Crystal record: Hg3NBr3 (Pm)

Hg3NBr3 was built from Hg3PI3 (Pm; itself a constructed crystal) by replacing P by N, then replacing I by Br.

Method
We optimised the atoms and lattice with plane-wave HSE06 in our DFT code, keeping the symmetry. For comparison we relaxed it with r2SCAN (our DFT code) and the hybrid HISS+SOC (our DFT code).

Computing times, on virtual CPUs of a shared AMD EPYC server
Method | k-points | One run
HSE06 (our DFT code) | 4×6×4 | 2.8 min on 2 CPUs
r2SCAN (our DFT code) | 4×6×4 | 2 min on 1 CPU
HISS+SOC (our DFT code) | 3×4×3 | 4.4 min on 4 CPUs
One run is the wall time to compute the 7-atom cell from scratch, at fixed geometry with those k-points, plus any analysis of its bands, orbitals and charges, which differs between methods. Semilocal runs correct the energies, forces and stresses of HISS+SOC (our DFT code) for a coarse k-mesh, and a single run's time leaves them out.

The formation energy's elemental references include the Br2 molecule. HISS is a doubly range-separated hybrid on PBE, with exact exchange only at middle range.

Structure
The crystal is monoclinic, Pm (No. 6), with a = 6.834 Å, b = 4.066 Å, c = 7.013 Å, β = 91.6°. Its sites are N 1a (0.706, 0, 0.834); Br 1a (0.149, 0, 0.338), 1b (0.183, 1/2, 0.833), 1b (0.658, 1/2, 0.349); Hg 1a (0.912, 0, 0.060), 1a (0.874, 0, 0.581), 1b (0.581, 1/2, 0.839).

Properties
Property | Method and value
Band gap (eV) | HSE06 gives 1.24, r2SCAN gives 0.59, HISS+SOC gives 1.82
Formation energy (eV/atom) | HSE06 gives −0.070, r2SCAN gives −0.141
Volume per atom (Å³) | HSE06 gives 27.83, r2SCAN gives 27.32, HISS+SOC gives 27.08
Harmonic-mean electron mass (m_e) | r2SCAN gives 0.180, HISS+SOC gives 0.251
Harmonic-mean hole mass (m_e) | r2SCAN gives 0.99, HISS+SOC gives 0.84
Highest TO phonon at Γ (cm⁻¹) | HSE06 gives 550, r2SCAN gives 516

In HSE06 the gap is nearly direct. LDA in the program Quantum ESPRESSO has no result, as its relaxation didn't settle in 14 steps. r2SCAN+rVV10 in our DFT code has no result, as its relaxation didn't settle in 14 steps.

Stability
At 0 K, HSE06 finds no imaginary vibration at the zone centre, though the machine-learned potential PET-OMat-S finds almost no stiffness against one strain.